Relaxed structures from a DFT study of Si2H6 adsorbed on Si-terminated CoSi2(111) precovered with 16.1 Si per nm²

They can include metastable forms and reference structures, such as a clean host or a free molecule. Learned potentials proposed many of the starting structures, and made any amorphous part.

A slab (Co36H6Si92), relaxed in rev-vdW-DF2 with the first 54 atoms held:
134
Lattice="11.3475 0 0 -5.6737 9.8272 0 0 0 32.5" pbc="T T F"
Si 0 2.184 6
Si 3.783 2.184 6
Si 7.565 2.184 6
Si -1.891 5.46 6
Si 1.891 5.46 6
Si 5.674 5.46 6
Si -3.782 8.735 6
Si 0 8.735 6
Si 3.783 8.735 6
Co 1.891 1.092 6.772
Co 5.674 1.092 6.772
Co 9.456 1.092 6.772
Co 0 4.368 6.772
Co 3.783 4.368 6.772
Co 7.565 4.368 6.772
Co -1.891 7.643 6.772
Co 1.891 7.643 6.772
Co 5.674 7.643 6.772
Si 0 0 7.544
Si 3.783 0 7.544
Si 7.565 0 7.544
Si -1.891 3.276 7.544
Si 1.891 3.276 7.544
Si 5.674 3.276 7.544
Si -3.783 6.552 7.544
Si 0 6.552 7.544
Si 3.783 6.552 7.544
Si 1.891 1.092 9.088
Si 5.674 1.092 9.088
Si 9.456 1.092 9.088
Si 0 4.368 9.088
Si 3.783 4.368 9.088
Si 7.565 4.368 9.088
Si -1.891 7.643 9.088
Si 1.891 7.643 9.088
Si 5.674 7.643 9.088
Co 0 0 9.861
Co 3.783 0 9.861
Co 7.565 0 9.861
Co -1.891 3.276 9.861
Co 1.891 3.276 9.861
Co 5.674 3.276 9.861
Co -3.783 6.552 9.861
Co 0 6.552 9.861
Co 3.783 6.552 9.861
Si 0 2.184 10.633
Si 3.783 2.184 10.633
Si 7.565 2.184 10.633
Si -1.891 5.46 10.633
Si 1.891 5.46 10.633
Si 5.674 5.46 10.633
Si -3.782 8.735 10.633
Si 0 8.735 10.633
Si 3.783 8.735 10.633
Si -1.856 3.256 12.182
Si 1.925 3.255 12.183
Si 5.709 3.255 12.184
Si -3.747 6.531 12.183
Si 0.034 6.531 12.184
Si 3.818 6.531 12.184
Si -5.639 9.808 12.183
Si -1.856 9.807 12.184
Si 1.926 9.808 12.183
Co 3.812 2.167 12.947
Co 1.921 5.443 12.947
Co 5.703 5.442 12.946
Co -3.753 8.719 12.948
Co 0.029 8.718 12.947
Co 3.812 8.719 12.946
Co 0.029 2.167 12.95
Co 7.594 2.167 12.95
Co -1.862 5.443 12.951
Si 1.914 1.079 13.71
Si 5.696 1.079 13.71
Si 9.479 1.079 13.711
Si 0.023 4.355 13.71
Si 3.805 4.354 13.709
Si 7.588 4.355 13.711
Si -1.869 7.631 13.711
Si 1.914 7.63 13.709
Si 5.696 7.63 13.707
Si 3.812 2.167 15.249
Si 1.921 5.444 15.248
Si 5.702 5.443 15.248
Si -3.753 8.719 15.25
Si 0.029 8.719 15.249
Si 3.811 8.718 15.248
Si 0.03 2.167 15.253
Si 7.594 2.167 15.252
Si -1.862 5.444 15.253
Co 3.81 4.352 16.049
Co 1.919 7.628 16.049
Co 5.7 7.627 16.045
Co 1.919 1.076 16.052
Co 5.7 1.076 16.05
Co 9.483 1.073 16.053
Co 0.03 4.354 16.051
Co 7.59 4.353 16.053
Co -1.864 7.629 16.052
Si -1.867 3.262 16.765
Si 1.917 3.262 16.777
Si 5.696 3.261 16.778
Si -3.759 6.54 16.776
Si 0.025 6.54 16.777
Si 3.806 6.538 16.775
Si -5.648 9.812 16.776
Si -1.867 9.814 16.779
Si 1.913 9.813 16.778
Si 1.922 1.075 18.377
Si 5.702 1.075 18.375
Si 9.485 1.065 18.376
Si 0.038 4.356 18.375
Si 3.813 4.353 18.373
Si 7.585 4.356 18.376
Si -1.861 7.628 18.377
Si 1.923 7.627 18.373
Si 5.699 7.625 18.368
Si -1.862 3.26 19.368
Si 1.925 3.26 19.412
Si 5.698 3.258 19.413
Si -3.759 6.542 19.406
Si 0.032 6.539 19.412
Si 3.811 6.536 19.415
Si -5.642 9.804 19.407
Si -1.862 9.812 19.416
Si 1.916 9.809 19.413
H 9.302 1.17 21.945
H 7.577 4.148 21.936
H 0.051 2.397 22.026
H -1.665 5.358 22.024
Si -1.288 2.237 22.674
Si 8.876 4.276 22.67
H 10.275 1.77 24.079
H 8.573 4.697 24.074

A slab (Co36H6Si92), relaxed in rev-vdW-DF2 with the first 54 atoms held:
134
Lattice="11.3475 0 0 -5.6737 9.8272 0 0 0 32.5" pbc="T T F"
Si 0 2.184 6
Si 3.783 2.184 6
Si 7.565 2.184 6
Si -1.891 5.46 6
Si 1.891 5.46 6
Si 5.674 5.46 6
Si -3.782 8.735 6
Si 0 8.735 6
Si 3.783 8.735 6
Co 1.891 1.092 6.772
Co 5.674 1.092 6.772
Co 9.456 1.092 6.772
Co 0 4.368 6.772
Co 3.783 4.368 6.772
Co 7.565 4.368 6.772
Co -1.891 7.643 6.772
Co 1.891 7.643 6.772
Co 5.674 7.643 6.772
Si 0 0 7.544
Si 3.783 0 7.544
Si 7.565 0 7.544
Si -1.891 3.276 7.544
Si 1.891 3.276 7.544
Si 5.674 3.276 7.544
Si -3.783 6.552 7.544
Si 0 6.552 7.544
Si 3.783 6.552 7.544
Si 1.891 1.092 9.088
Si 5.674 1.092 9.088
Si 9.456 1.092 9.088
Si 0 4.368 9.088
Si 3.783 4.368 9.088
Si 7.565 4.368 9.088
Si -1.891 7.643 9.088
Si 1.891 7.643 9.088
Si 5.674 7.643 9.088
Co 0 0 9.861
Co 3.783 0 9.861
Co 7.565 0 9.861
Co -1.891 3.276 9.861
Co 1.891 3.276 9.861
Co 5.674 3.276 9.861
Co -3.783 6.552 9.861
Co 0 6.552 9.861
Co 3.783 6.552 9.861
Si 0 2.184 10.633
Si 3.783 2.184 10.633
Si 7.565 2.184 10.633
Si -1.891 5.46 10.633
Si 1.891 5.46 10.633
Si 5.674 5.46 10.633
Si -3.782 8.735 10.633
Si 0 8.735 10.633
Si 3.783 8.735 10.633
Si -1.856 3.256 12.183
Si 1.926 3.256 12.183
Si 5.709 3.255 12.184
Si -3.747 6.531 12.184
Si 0.035 6.532 12.182
Si 3.817 6.531 12.184
Si -5.638 9.807 12.184
Si -1.856 9.807 12.183
Si 1.926 9.806 12.184
Co 0.029 2.168 12.946
Co 3.812 2.167 12.948
Co 7.594 2.167 12.947
Co 5.703 5.442 12.947
Co -3.753 8.718 12.946
Co 3.812 8.718 12.947
Co -1.862 5.443 12.95
Co 1.92 5.443 12.95
Co 0.029 8.719 12.951
Si 1.914 1.079 13.707
Si 5.696 1.079 13.711
Si 9.479 1.079 13.709
Si 0.023 4.355 13.71
Si 3.805 4.355 13.71
Si 7.587 4.354 13.71
Si -1.869 7.63 13.711
Si 1.914 7.63 13.71
Si 5.696 7.63 13.709
Si 0.029 2.167 15.248
Si 3.812 2.167 15.25
Si 7.594 2.167 15.249
Si 5.703 5.443 15.249
Si -3.754 8.718 15.248
Si 3.813 8.719 15.248
Si -1.863 5.442 15.252
Si 1.921 5.442 15.253
Si 0.029 8.719 15.253
Co 1.918 1.076 16.045
Co 9.484 1.077 16.049
Co 5.702 7.628 16.049
Co 5.702 1.077 16.052
Co 0.027 4.349 16.053
Co 3.811 4.352 16.052
Co 7.591 4.351 16.05
Co -1.867 7.629 16.053
Co 1.922 7.63 16.051
Si -1.869 3.261 16.778
Si 1.917 3.26 16.776
Si 5.698 3.262 16.779
Si -3.76 6.536 16.778
Si 0.024 6.538 16.765
Si 3.808 6.537 16.777
Si -5.65 9.813 16.775
Si -1.868 9.815 16.776
Si 1.916 9.815 16.777
Si 1.916 1.073 18.368
Si 5.704 1.076 18.377
Si 9.488 1.075 18.373
Si 0.029 4.34 18.376
Si 3.813 4.351 18.377
Si 7.594 4.351 18.375
Si -1.871 7.631 18.376
Si 1.93 7.632 18.375
Si 5.704 7.629 18.373
Si -1.866 3.257 19.413
Si 1.923 3.252 19.407
Si 5.703 3.26 19.416
Si -3.758 6.533 19.413
Si 0.029 6.535 19.368
Si 3.816 6.536 19.412
Si -5.645 9.811 19.415
Si -1.868 9.817 19.407
Si 1.923 9.815 19.411
H -0.153 4.443 21.94
H -1.873 7.423 21.94
H 1.946 5.665 22.024
H 0.235 8.629 22.023
Si 0.607 5.506 22.671
Si -0.572 7.548 22.671
H 0.822 5.037 24.076
H -0.871 7.97 24.076

A slab (Co36H6Si92), relaxed in rev-vdW-DF2 with the first 54 atoms held:
134
Lattice="11.3475 0 0 -5.6737 9.8272 0 0 0 32.5" pbc="T T F"
Si 0 2.184 6
Si 3.783 2.184 6
Si 7.565 2.184 6
Si -1.891 5.46 6
Si 1.891 5.46 6
Si 5.674 5.46 6
Si -3.782 8.735 6
Si 0 8.735 6
Si 3.783 8.735 6
Co 1.891 1.092 6.772
Co 5.674 1.092 6.772
Co 9.456 1.092 6.772
Co 0 4.368 6.772
Co 3.783 4.368 6.772
Co 7.565 4.368 6.772
Co -1.891 7.643 6.772
Co 1.891 7.643 6.772
Co 5.674 7.643 6.772
Si 0 0 7.544
Si 3.783 0 7.544
Si 7.565 0 7.544
Si -1.891 3.276 7.544
Si 1.891 3.276 7.544
Si 5.674 3.276 7.544
Si -3.783 6.552 7.544
Si 0 6.552 7.544
Si 3.783 6.552 7.544
Si 1.891 1.092 9.088
Si 5.674 1.092 9.088
Si 9.456 1.092 9.088
Si 0 4.368 9.088
Si 3.783 4.368 9.088
Si 7.565 4.368 9.088
Si -1.891 7.643 9.088
Si 1.891 7.643 9.088
Si 5.674 7.643 9.088
Co 0 0 9.861
Co 3.783 0 9.861
Co 7.565 0 9.861
Co -1.891 3.276 9.861
Co 1.891 3.276 9.861
Co 5.674 3.276 9.861
Co -3.783 6.552 9.861
Co 0 6.552 9.861
Co 3.783 6.552 9.861
Si 0 2.184 10.633
Si 3.783 2.184 10.633
Si 7.565 2.184 10.633
Si -1.891 5.46 10.633
Si 1.891 5.46 10.633
Si 5.674 5.46 10.633
Si -3.782 8.735 10.633
Si 0 8.735 10.633
Si 3.783 8.735 10.633
Si -1.857 3.256 12.182
Si 1.925 3.255 12.183
Si 5.709 3.255 12.184
Si -3.747 6.531 12.184
Si 0.034 6.531 12.183
Si 3.817 6.531 12.184
Si -5.639 9.808 12.183
Si -1.856 9.807 12.184
Si 1.926 9.808 12.183
Co 3.812 2.167 12.947
Co 1.92 5.442 12.946
Co 5.703 5.443 12.947
Co -3.753 8.719 12.947
Co 0.029 8.719 12.948
Co 3.812 8.719 12.946
Co 0.029 2.167 12.95
Co 7.594 2.167 12.951
Co -1.862 5.443 12.95
Si 1.914 1.079 13.71
Si 5.696 1.079 13.711
Si 9.479 1.079 13.71
Si 0.023 4.355 13.71
Si 3.805 4.354 13.709
Si 7.587 4.355 13.71
Si -1.869 7.63 13.711
Si 1.914 7.63 13.707
Si 5.697 7.631 13.709
Si 3.812 2.167 15.249
Si 1.921 5.443 15.248
Si 5.702 5.443 15.249
Si -3.753 8.718 15.249
Si 0.029 8.719 15.25
Si 3.812 8.718 15.248
Si 0.03 2.167 15.252
Si 7.593 2.167 15.253
Si -1.862 5.443 15.253
Co 1.919 1.076 16.05
Co 3.809 4.352 16.049
Co 1.919 7.627 16.045
Co 5.7 7.628 16.049
Co 5.7 1.076 16.053
Co 9.483 1.073 16.053
Co 0.03 4.353 16.053
Co 7.589 4.354 16.052
Co -1.865 7.629 16.052
Si -1.868 3.262 16.765
Si 1.917 3.261 16.777
Si 5.696 3.262 16.777
Si -3.759 6.54 16.777
Si 0.025 6.54 16.776
Si 3.806 6.538 16.775
Si -5.648 9.813 16.777
Si -1.868 9.813 16.779
Si 1.914 9.811 16.776
Si 1.921 1.075 18.374
Si 5.702 1.075 18.377
Si 9.486 1.065 18.376
Si 0.038 4.355 18.376
Si 3.81 4.353 18.373
Si 7.585 4.356 18.375
Si -1.863 7.627 18.377
Si 1.924 7.624 18.368
Si 5.7 7.627 18.373
Si -1.863 3.259 19.368
Si 1.924 3.257 19.413
Si 5.697 3.26 19.411
Si -3.757 6.539 19.412
Si 0.033 6.541 19.407
Si 3.81 6.535 19.415
Si -5.642 9.808 19.413
Si -1.864 9.811 19.416
Si 1.917 9.803 19.407
H 9.667 1.166 21.939
H 0.036 4.148 21.938
H 7.568 2.385 22.025
H -2.073 5.352 22.032
Si 8.908 2.227 22.672
Si -1.262 4.27 22.673
H 8.694 1.756 24.076
H -0.959 4.687 24.078

A slab (Co36H6Si92), relaxed in rev-vdW-DF2 with the first 54 atoms held:
134
Lattice="11.3475 0 0 -5.6737 9.8272 0 0 0 32.5" pbc="T T F"
Si 0 2.184 6
Si 3.783 2.184 6
Si 7.565 2.184 6
Si -1.891 5.46 6
Si 1.891 5.46 6
Si 5.674 5.46 6
Si -3.782 8.735 6
Si 0 8.735 6
Si 3.783 8.735 6
Co 1.891 1.092 6.772
Co 5.674 1.092 6.772
Co 9.456 1.092 6.772
Co 0 4.368 6.772
Co 3.783 4.368 6.772
Co 7.565 4.368 6.772
Co -1.891 7.643 6.772
Co 1.891 7.643 6.772
Co 5.674 7.643 6.772
Si 0 0 7.544
Si 3.783 0 7.544
Si 7.565 0 7.544
Si -1.891 3.276 7.544
Si 1.891 3.276 7.544
Si 5.674 3.276 7.544
Si -3.783 6.552 7.544
Si 0 6.552 7.544
Si 3.783 6.552 7.544
Si 1.891 1.092 9.088
Si 5.674 1.092 9.088
Si 9.456 1.092 9.088
Si 0 4.368 9.088
Si 3.783 4.368 9.088
Si 7.565 4.368 9.088
Si -1.891 7.643 9.088
Si 1.891 7.643 9.088
Si 5.674 7.643 9.088
Co 0 0 9.861
Co 3.783 0 9.861
Co 7.565 0 9.861
Co -1.891 3.276 9.861
Co 1.891 3.276 9.861
Co 5.674 3.276 9.861
Co -3.783 6.552 9.861
Co 0 6.552 9.861
Co 3.783 6.552 9.861
Si 0 2.184 10.633
Si 3.783 2.184 10.633
Si 7.565 2.184 10.633
Si -1.891 5.46 10.633
Si 1.891 5.46 10.633
Si 5.674 5.46 10.633
Si -3.782 8.735 10.633
Si 0 8.735 10.633
Si 3.783 8.735 10.633
Si -1.856 3.255 12.183
Si 1.927 3.255 12.184
Si 5.71 3.255 12.183
Si -3.747 6.531 12.184
Si 0.035 6.532 12.184
Si 3.818 6.532 12.184
Si -5.639 9.807 12.183
Si -1.856 9.807 12.184
Si 1.926 9.807 12.182
Co 0.029 2.167 12.948
Co 3.812 2.167 12.947
Co -1.861 5.442 12.947
Co 1.921 5.442 12.946
Co 5.704 5.442 12.947
Co -3.753 8.718 12.947
Co 0.03 8.718 12.949
Co 3.812 8.719 12.95
Co 7.595 2.166 12.95
Si 1.914 1.079 13.709
Si 5.697 1.079 13.71
Si 9.479 1.079 13.711
Si 0.023 4.354 13.71
Si 3.806 4.354 13.709
Si 7.588 4.354 13.709
Si -1.868 7.63 13.71
Si 1.914 7.63 13.709
Si 5.697 7.63 13.71
Si 0.031 2.168 15.25
Si 3.812 2.168 15.249
Si -1.861 5.442 15.249
Si 1.921 5.441 15.248
Si 5.704 5.442 15.249
Si -3.753 8.718 15.249
Si 7.595 2.167 15.253
Si 0.03 8.718 15.251
Si 3.813 8.718 15.252
Co 1.92 1.077 16.048
Co 3.81 4.353 16.049
Co 7.594 4.353 16.049
Co 1.919 7.624 16.049
Co 5.699 1.077 16.051
Co 9.487 1.077 16.053
Co 0.028 4.353 16.051
Co -1.864 7.627 16.051
Co 5.702 7.626 16.05
Si -1.866 3.263 16.778
Si 1.916 3.262 16.777
Si 5.698 3.263 16.776
Si -3.758 6.537 16.777
Si 0.024 6.537 16.777
Si 3.808 6.537 16.777
Si -5.647 9.812 16.777
Si -1.868 9.812 16.777
Si 1.916 9.812 16.768
Si 1.922 1.078 18.372
Si 5.695 1.079 18.374
Si 9.492 1.078 18.375
Si 0.03 4.351 18.376
Si 3.809 4.353 18.374
Si 7.595 4.352 18.374
Si -1.862 7.625 18.375
Si 1.921 7.616 18.372
Si 5.703 7.624 18.375
Si -1.863 3.262 19.412
Si 1.92 3.259 19.415
Si 5.701 3.265 19.405
Si -3.754 6.534 19.415
Si 0.028 6.534 19.417
Si 3.812 6.534 19.416
Si -5.64 9.809 19.406
Si -1.866 9.809 19.41
Si 1.917 9.807 19.373
H 5.659 0.857 21.841
H 9.527 1.003 21.763
H 2.938 8.692 22.47
Si 8.693 0.321 22.803
H 6.673 2.778 22.924
Si 6.558 1.288 22.957
H 9.39 0.47 24.118
H 5.921 0.886 24.249

A slab (Co36H6Si92), relaxed in rev-vdW-DF2 with the first 54 atoms held:
134
Lattice="11.3475 0 0 -5.6737 9.8272 0 0 0 32.5" pbc="T T F"
Si 0 2.184 6
Si 3.783 2.184 6
Si 7.565 2.184 6
Si -1.891 5.46 6
Si 1.891 5.46 6
Si 5.674 5.46 6
Si -3.782 8.735 6
Si 0 8.735 6
Si 3.783 8.735 6
Co 1.891 1.092 6.772
Co 5.674 1.092 6.772
Co 9.456 1.092 6.772
Co 0 4.368 6.772
Co 3.783 4.368 6.772
Co 7.565 4.368 6.772
Co -1.891 7.643 6.772
Co 1.891 7.643 6.772
Co 5.674 7.643 6.772
Si 0 0 7.544
Si 3.783 0 7.544
Si 7.565 0 7.544
Si -1.891 3.276 7.544
Si 1.891 3.276 7.544
Si 5.674 3.276 7.544
Si -3.783 6.552 7.544
Si 0 6.552 7.544
Si 3.783 6.552 7.544
Si 1.891 1.092 9.088
Si 5.674 1.092 9.088
Si 9.456 1.092 9.088
Si 0 4.368 9.088
Si 3.783 4.368 9.088
Si 7.565 4.368 9.088
Si -1.891 7.643 9.088
Si 1.891 7.643 9.088
Si 5.674 7.643 9.088
Co 0 0 9.861
Co 3.783 0 9.861
Co 7.565 0 9.861
Co -1.891 3.276 9.861
Co 1.891 3.276 9.861
Co 5.674 3.276 9.861
Co -3.783 6.552 9.861
Co 0 6.552 9.861
Co 3.783 6.552 9.861
Si 0 2.184 10.633
Si 3.783 2.184 10.633
Si 7.565 2.184 10.633
Si -1.891 5.46 10.633
Si 1.891 5.46 10.633
Si 5.674 5.46 10.633
Si -3.782 8.735 10.633
Si 0 8.735 10.633
Si 3.783 8.735 10.633
Si -1.857 3.255 12.184
Si 1.927 3.255 12.184
Si 5.709 3.255 12.183
Si -3.747 6.531 12.184
Si 0.035 6.532 12.183
Si 3.818 6.532 12.183
Si -5.64 9.806 12.183
Si -1.856 9.806 12.184
Si 1.926 9.807 12.182
Co 0.029 2.166 12.947
Co 3.812 2.166 12.946
Co -1.862 5.442 12.947
Co 1.92 5.443 12.947
Co 5.704 5.443 12.947
Co -3.753 8.718 12.947
Co 7.594 2.167 12.95
Co 0.03 8.718 12.95
Co 3.812 8.718 12.95
Si 1.914 1.078 13.709
Si 5.696 1.079 13.711
Si 9.479 1.079 13.71
Si 0.023 4.354 13.709
Si 3.805 4.354 13.707
Si 7.588 4.354 13.711
Si -1.869 7.63 13.71
Si 1.914 7.63 13.71
Si 5.696 7.63 13.71
Si 0.03 2.167 15.248
Si 3.811 2.166 15.248
Si -1.862 5.442 15.249
Si 1.92 5.442 15.248
Si 5.703 5.442 15.25
Si -3.753 8.718 15.249
Si 7.594 2.167 15.253
Si 0.029 8.717 15.252
Si 3.812 8.718 15.253
Co 1.919 1.076 16.049
Co 0.028 4.351 16.049
Co 3.809 4.35 16.045
Co 5.699 1.077 16.053
Co 9.486 1.077 16.051
Co 7.593 4.352 16.052
Co -1.865 7.627 16.05
Co 1.918 7.624 16.053
Co 5.702 7.627 16.052
Si -1.866 3.263 16.777
Si 1.915 3.261 16.775
Si 5.697 3.263 16.776
Si -3.758 6.537 16.779
Si 0.022 6.536 16.778
Si 3.808 6.535 16.776
Si -5.648 9.813 16.777
Si -1.869 9.812 16.778
Si 1.916 9.813 16.765
Si 1.922 1.077 18.373
Si 5.694 1.079 18.376
Si 9.495 1.079 18.375
Si 3.808 4.347 18.368
Si 0.031 4.35 18.373
Si 7.595 4.351 18.377
Si -1.863 7.626 18.375
Si 1.921 7.615 18.376
Si 5.705 7.626 18.377
Si -1.86 3.262 19.412
Si 1.92 3.259 19.415
Si 5.698 3.264 19.408
Si -3.753 6.535 19.416
Si 0.025 6.532 19.413
Si 3.815 6.527 19.406
Si -5.64 9.811 19.411
Si -1.867 9.808 19.413
Si 1.921 9.81 19.368
H 5.694 0.839 21.948
H 1.75 7.692 21.927
H 7.799 2.051 22.042
H 3.845 8.92 22.019
Si 6.994 0.963 22.68
Si 2.506 8.752 22.666
H 6.693 1.372 24.089
H 2.723 8.272 24.067
